Relaxed structures: PtSSe on Mo0.5W0.5Te2

In the stack, the two sheets are strained by up to about 3% to share a cell.

The stack (Mo6Pt13S13Se13Te24W6), relaxed in r2SCAN+rVV10:
75
Lattice="12.6434 0 0 -6.3216 10.9495 0 0 0 23.8782" pbc="T T F"
Te 8.429 0.001 7.04
Te -1.054 1.826 7.041
Te 5.269 1.823 7.036
Te 8.43 3.649 7.036
Te 2.106 3.65 7.041
Te -1.053 5.474 7.037
Te 5.268 5.476 7.04
Te -4.215 7.301 7.041
Te 2.108 7.298 7.037
Te -1.055 9.126 7.041
Te 5.269 9.123 7.037
Te -4.214 10.948 7.038
W 6.321 0.003 8.796
Mo 3.162 1.819 8.798
W 9.481 1.831 8.798
Mo 6.323 3.645 8.795
W -0.003 3.656 8.799
Mo -3.158 5.473 8.797
W 3.156 5.478 8.797
Mo 0.004 7.295 8.797
W 6.318 7.305 8.8
W -3.163 9.13 8.801
Mo 3.165 9.119 8.798
Mo -6.319 10.945 8.8
Te 8.434 0.001 10.551
Te -1.052 1.831 10.556
Te 5.27 1.818 10.552
Te 2.105 3.65 10.558
Te 8.428 3.653 10.55
Te -1.053 5.478 10.562
Te 5.261 5.473 10.553
Te 2.108 7.297 10.563
Te 8.426 7.302 10.557
Te -1.05 9.123 10.557
Te 5.268 9.124 10.562
Te -4.212 10.946 10.562
Se 11.005 0.728 14.241
Se 1.767 1.577 14.239
Se 5.172 2.421 14.248
Se 8.578 3.254 14.249
Se -0.661 4.099 14.239
Se 2.743 4.947 14.239
Se 6.15 5.786 14.244
Se -3.09 6.625 14.24
Se 0.309 7.468 14.237
Se 3.712 8.312 14.238
Se 7.119 9.154 14.237
Se -2.122 9.998 14.24
Se 1.277 10.837 14.245
Pt 0.31 0.169 15.657
Pt 3.712 1.012 15.659
Pt 7.117 1.854 15.664
Pt 10.524 2.696 15.661
Pt 1.283 3.54 15.657
Pt 4.687 4.383 15.661
Pt 8.092 5.224 15.661
Pt -1.149 6.066 15.658
Pt 2.255 6.91 15.657
Pt 5.66 7.752 15.657
Pt -3.581 8.592 15.657
Pt -0.178 9.434 15.66
Pt 3.228 10.277 15.659
S 5.657 0.449 16.933
S 9.063 1.292 16.933
S -0.174 2.135 16.932
S 3.228 2.978 16.933
S 6.632 3.821 16.934
S -2.606 4.661 16.934
S 0.797 5.505 16.933
S 4.2 6.35 16.934
S 7.604 7.189 16.932
S -1.636 8.029 16.934
S 1.767 8.873 16.934
S 5.173 9.716 16.932
S -4.067 10.557 16.932
